Relaxed crystal structures

Sr16Bi7PdPtSc7O48 (P1), relaxed in r2SCAN:
{"group": "P1", "cell": {"a": 11.525, "b": 11.588, "c": 11.564, "alpha": 59.81, "beta": 60.11, "gamma": 90.05}, "sites": [["Pd", "1a", 0.7507, 0.751, 0.5026], ["Pt", "1a", 0.9973, 0.9984, 0.5014], ["Sc", "1a", 0.2484, 0.7531, 0.4998], ["Sc", "1a", 0.7513, 0.2472, 0.5004], ["Sc", "1a", 0.2501, 0.2491, 0.4976], ["Sc", "1a", 0.2475, 0.2476, 0.004], ["Sc", "1a", 0.7524, 0.7523, -0.0033], ["Sc", "1a", 0.75, 0.2488, 0.0006], ["Sc", "1a", 0.2503, 0.7504, -0.0009], ["Bi", "1a", 0.0006, -0.0007, 0.0004], ["Bi", "1a", -0.0004, 0.4991, 0.0003], ["Bi", "1a", 0.5002, 0.001, 0.0005], ["Bi", "1a", 0.4997, 0.5012, -0.0012], ["Bi", "1a", 0.5011, 0.4999, 0.4988], ["Bi", "1a", 0.5017, 0.0002, 0.4984], ["Bi", "1a", -0.0009, 0.4995, 0.5015], ["Sr", "1a", 0.8866, 0.6545, 0.7403], ["Sr", "1a", 0.3768, 0.6411, 0.7516], ["Sr", "1a", 0.8825, 0.1359, 0.7425], ["Sr", "1a", 0.3772, 0.1398, 0.7502], ["Sr", "1a", 0.6321, 0.8935, 0.7487], ["Sr", "1a", 0.1188, 0.8939, 0.7405], ["Sr", "1a", 0.6223, 0.3926, 0.7478], ["Sr", "1a", 0.1213, 0.3915, 0.7501], ["Sr", "1a", 0.6215, 0.859, 0.2504], ["Sr", "1a", 0.1214, 0.8614, 0.2523], ["Sr", "1a", 0.6229, 0.3603, 0.2466], ["Sr", "1a", 0.1161, 0.3466, 0.2587], ["Sr", "1a", 0.8794, 0.6073, 0.2484], ["Sr", "1a", 0.3777, 0.6107, 0.2502], ["Sr", "1a", 0.8828, 0.1016, 0.2617], ["Sr", "1a", 0.3631, 0.1081, 0.257], ["O", "1a", 0.8307, 0.885, 0.26], ["O", "1a", 0.673, 0.6158, 0.7427], ["O", "1a", 0.3392, 0.8817, 0.2502], ["O", "1a", 0.1606, 0.6201, 0.7491], ["O", "1a", 0.838, 0.3794, 0.2512], ["O", "1a", 0.6615, 0.1194, 0.7509], ["O", "1a", 0.3386, 0.3873, 0.2478], ["O", "1a", 0.1591, 0.1133, 0.7486], ["O", "1a", 0.1465, 0.1261, 0.2544], ["O", "1a", 0.3404, 0.3687, 0.7486], ["O", "1a", 0.6676, 0.134, 0.2512], ["O", "1a", 0.8373, 0.3616, 0.7497], ["O", "1a", 0.1604, 0.6369, 0.2516], ["O", "1a", 0.3367, 0.8662, 0.7476], ["O", "1a", 0.6621, 0.6337, 0.2499], ["O", "1a", 0.851, 0.8749, 0.7468], ["O", "1a", 0.0867, 0.3372, 0.0346], ["O", "1a", 0.4112, 0.1622, 0.9648], ["O", "1a", 0.5846, 0.3372, 0.0391], ["O", "1a", 0.9137, 0.161, 0.9636], ["O", "1a", 0.0856, 0.8362, 0.0405], ["O", "1a", 0.4172, 0.6663, 0.956], ["O", "1a", 0.5885, 0.8384, 0.0357], ["O", "1a", 0.9131, 0.6622, 0.9653], ["O", "1a", 0.9177, 0.8728, 0.46], ["O", "1a", 0.5874, 0.6266, 0.5441], ["O", "1a", 0.4144, 0.8763, 0.4611], ["O", "1a", 0.0873, 0.6206, 0.541], ["O", "1a", 0.9125, 0.382, 0.4569], ["O", "1a", 0.5872, 0.1175, 0.5439], ["O", "1a", 0.4123, 0.3767, 0.4603], ["O", "1a", 0.0949, 0.1217, 0.5245], ["O", "1a", 0.128, 0.0874, 0.0333], ["O", "1a", 0.3749, 0.4117, 0.9632], ["O", "1a", 0.6221, 0.0863, 0.0426], ["O", "1a", 0.876, 0.4165, 0.9569], ["O", "1a", 0.1245, 0.5837, 0.0415], ["O", "1a", 0.377, 0.913, 0.9604], ["O", "1a", 0.6276, 0.5911, 0.0315], ["O", "1a", 0.8715, 0.9116, 0.9689], ["O", "1a", 0.8756, 0.1217, 0.4735], ["O", "1a", 0.6229, 0.3723, 0.5386], ["O", "1a", 0.3812, 0.1295, 0.4563], ["O", "1a", 0.1212, 0.3702, 0.5391], ["O", "1a", 0.873, 0.6321, 0.4557], ["O", "1a", 0.6272, 0.8675, 0.5493], ["O", "1a", 0.3782, 0.6277, 0.4615], ["O", "1a", 0.123, 0.8776, 0.5292]]}

Sr16Bi7PdPtSc7O48 (P1), relaxed in r2SCANh:
{"group": "P1", "cell": {"a": 11.489, "b": 11.544, "c": 11.524, "alpha": 59.84, "beta": 60.11, "gamma": 90.06}, "sites": [["Pd", "1a", 0.7504, 0.7506, 0.5025], ["Pt", "1a", 0.9977, 0.9985, 0.5012], ["Sc", "1a", 0.2484, 0.753, 0.4998], ["Sc", "1a", 0.7514, 0.2472, 0.5003], ["Sc", "1a", 0.25, 0.2491, 0.4976], ["Sc", "1a", 0.2476, 0.2475, 0.0039], ["Sc", "1a", 0.7524, 0.7523, -0.0034], ["Sc", "1a", 0.75, 0.2488, 0.0006], ["Sc", "1a", 0.2502, 0.7504, -0.0009], ["Bi", "1a", 0.0007, -0.0007, 0.0003], ["Bi", "1a", -0.0004, 0.4992, 0.0003], ["Bi", "1a", 0.5002, 0.0008, 0.0003], ["Bi", "1a", 0.4996, 0.5011, -0.0011], ["Bi", "1a", 0.5011, 0.4999, 0.4987], ["Bi", "1a", 0.5015, 0.0001, 0.4984], ["Bi", "1a", -0.0009, 0.4994, 0.5015], ["Sr", "1a", 0.886, 0.6539, 0.74], ["Sr", "1a", 0.377, 0.6405, 0.7511], ["Sr", "1a", 0.882, 0.1349, 0.7425], ["Sr", "1a", 0.3772, 0.1392, 0.7501], ["Sr", "1a", 0.6329, 0.8926, 0.7478], ["Sr", "1a", 0.1187, 0.8931, 0.7405], ["Sr", "1a", 0.6224, 0.3919, 0.748], ["Sr", "1a", 0.1212, 0.3907, 0.7504], ["Sr", "1a", 0.6221, 0.8598, 0.2503], ["Sr", "1a", 0.1209, 0.8622, 0.2531], ["Sr", "1a", 0.623, 0.3608, 0.2466], ["Sr", "1a", 0.1159, 0.3468, 0.2588], ["Sr", "1a", 0.8792, 0.6081, 0.2488], ["Sr", "1a", 0.3774, 0.6115, 0.2501], ["Sr", "1a", 0.8826, 0.1018, 0.2617], ["Sr", "1a", 0.3631, 0.1084, 0.2568], ["O", "1a", 0.8324, 0.8834, 0.26], ["O", "1a", 0.6709, 0.617, 0.7426], ["O", "1a", 0.3402, 0.881, 0.2496], ["O", "1a", 0.1597, 0.6202, 0.7496], ["O", "1a", 0.8389, 0.3794, 0.2506], ["O", "1a", 0.6604, 0.1195, 0.7512], ["O", "1a", 0.3394, 0.3873, 0.2473], ["O", "1a", 0.1581, 0.1134, 0.7491], ["O", "1a", 0.146, 0.1255, 0.2544], ["O", "1a", 0.3418, 0.3698, 0.7477], ["O", "1a", 0.6663, 0.1329, 0.2519], ["O", "1a", 0.8383, 0.3627, 0.7491], ["O", "1a", 0.1589, 0.6363, 0.2523], ["O", "1a", 0.3378, 0.8667, 0.7469], ["O", "1a", 0.661, 0.6329, 0.2508], ["O", "1a", 0.852, 0.8752, 0.7466], ["O", "1a", 0.0872, 0.3381, 0.0335], ["O", "1a", 0.4107, 0.1611, 0.9656], ["O", "1a", 0.5852, 0.3384, 0.038], ["O", "1a", 0.913, 0.1597, 0.965], ["O", "1a", 0.0859, 0.8372, 0.0395], ["O", "1a", 0.4167, 0.6652, 0.9568], ["O", "1a", 0.5891, 0.8393, 0.0348], ["O", "1a", 0.9125, 0.6611, 0.9664], ["O", "1a", 0.915, 0.872, 0.4615], ["O", "1a", 0.589, 0.627, 0.5424], ["O", "1a", 0.4141, 0.8765, 0.4617], ["O", "1a", 0.0878, 0.6202, 0.5403], ["O", "1a", 0.9118, 0.3824, 0.4578], ["O", "1a", 0.5876, 0.1173, 0.5429], ["O", "1a", 0.4119, 0.3768, 0.4611], ["O", "1a", 0.0951, 0.1215, 0.5241], ["O", "1a", 0.1278, 0.0879, 0.0322], ["O", "1a", 0.3753, 0.4113, 0.9637], ["O", "1a", 0.622, 0.0868, 0.0415], ["O", "1a", 0.876, 0.4161, 0.9579], ["O", "1a", 0.1242, 0.584, 0.0408], ["O", "1a", 0.3772, 0.9125, 0.961], ["O", "1a", 0.6275, 0.5915, 0.0304], ["O", "1a", 0.8713, 0.9109, 0.9704], ["O", "1a", 0.8758, 0.1217, 0.4739], ["O", "1a", 0.6226, 0.373, 0.5378], ["O", "1a", 0.3813, 0.1293, 0.457], ["O", "1a", 0.121, 0.3706, 0.5382], ["O", "1a", 0.8724, 0.6314, 0.4581], ["O", "1a", 0.6273, 0.8676, 0.547], ["O", "1a", 0.3787, 0.6272, 0.4625], ["O", "1a", 0.123, 0.8776, 0.5283]]}

Sr12PbBi5PtSc5O36 (P1), relaxed in r2SCANh:
{"group": "P1", "cell": {"a": 8.166, "b": 12.942, "c": 8.162, "alpha": 89.93, "beta": 89.93, "gamma": 71.36}, "sites": [["Pb", "1a", -0.0016, 0.0037, 0.5012], ["Pt", "1a", 0.3331, 0.3344, 0.0003], ["Bi", "1a", -0.0005, 0.0008, 0.0012], ["Bi", "1a", 0.667, 0.6647, -0.0007], ["Bi", "1a", 0.5001, 0.0004, 0.5009], ["Bi", "1a", 0.8319, 0.3356, 0.5003], ["Bi", "1a", 0.1667, 0.6649, 0.4994], ["Sc", "1a", 0.3332, 0.3341, 0.501], ["Sc", "1a", 0.6676, 0.6621, 0.4982], ["Sc", "1a", 0.4988, 0.0028, -0.0004], ["Sc", "1a", 0.8337, 0.3338, 0.0006], ["Sc", "1a", 0.1673, 0.6633, 0.0005], ["Sr", "1a", 0.3587, 0.8364, 0.7512], ["Sr", "1a", 0.6614, 0.1854, 0.7647], ["Sr", "1a", 0.0232, 0.4999, 0.7595], ["Sr", "1a", 0.6329, 0.1719, 0.239], ["Sr", "1a", 0.3211, 0.8205, 0.2445], ["Sr", "1a", 1.0031, 0.4862, 0.2408], ["Sr", "1a", 0.1801, 0.1883, 0.7631], ["Sr", "1a", 0.5, 0.503, 0.7591], ["Sr", "1a", 0.8383, 0.842, 0.754], ["Sr", "1a", 0.8223, 0.8174, 0.2465], ["Sr", "1a", 0.4895, 0.4826, 0.2401], ["Sr", "1a", 0.167, 0.167, 0.2384], ["O", "1a", 0.9429, 0.0439, 0.2486], ["O", "1a", 0.3069, 0.3488, 0.2471], ["O", "1a", 0.6228, 0.6965, 0.2479], ["O", "1a", 0.0541, 0.9578, 0.7537], ["O", "1a", 0.7099, 0.6368, 0.75], ["O", "1a", 0.3603, 0.3192, 0.7541], ["O", "1a", 0.558, 0.9877, 0.2524], ["O", "1a", 0.8781, 0.3121, 0.2517], ["O", "1a", 0.2198, 0.6482, 0.2505], ["O", "1a", 0.44, 0.0157, 0.7488], ["O", "1a", 0.1133, 0.6814, 0.7485], ["O", "1a", 0.7888, 0.3558, 0.7497], ["O", "1a", 0.0507, 0.8351, 0.0445], ["O", "1a", 0.392, 0.1703, 0.0229], ["O", "1a", 0.7198, 0.4998, 0.0392], ["O", "1a", 0.9477, 0.1654, 0.9561], ["O", "1a", 0.6128, 0.8328, 0.9642], ["O", "1a", 0.2752, 0.4974, 0.9757], ["O", "1a", 0.2685, 0.969, 0.4518], ["O", "1a", 0.6003, 0.3036, 0.4752], ["O", "1a", 0.9307, 0.6407, 0.457], ["O", "1a", 0.7323, 0.0292, 0.5577], ["O", "1a", 0.3991, 0.6949, 0.5346], ["O", "1a", 0.0677, 0.3622, 0.5276], ["O", "1a", 0.2575, 0.9829, 0.0457], ["O", "1a", 0.5878, 0.3178, 0.0236], ["O", "1a", 0.9253, 0.6468, 0.0379], ["O", "1a", 0.7418, 0.0194, 0.9572], ["O", "1a", 0.4066, 0.6851, 0.9613], ["O", "1a", 0.0788, 0.3505, 0.9776], ["O", "1a", 0.0375, 0.8332, 0.4557], ["O", "1a", 0.3771, 0.1657, 0.4708], ["O", "1a", 0.7057, 0.4993, 0.4582], ["O", "1a", 0.9656, 0.17, 0.5512], ["O", "1a", 0.6219, 0.8341, 0.5352], ["O", "1a", 0.2896, 0.4998, 0.5304]]}
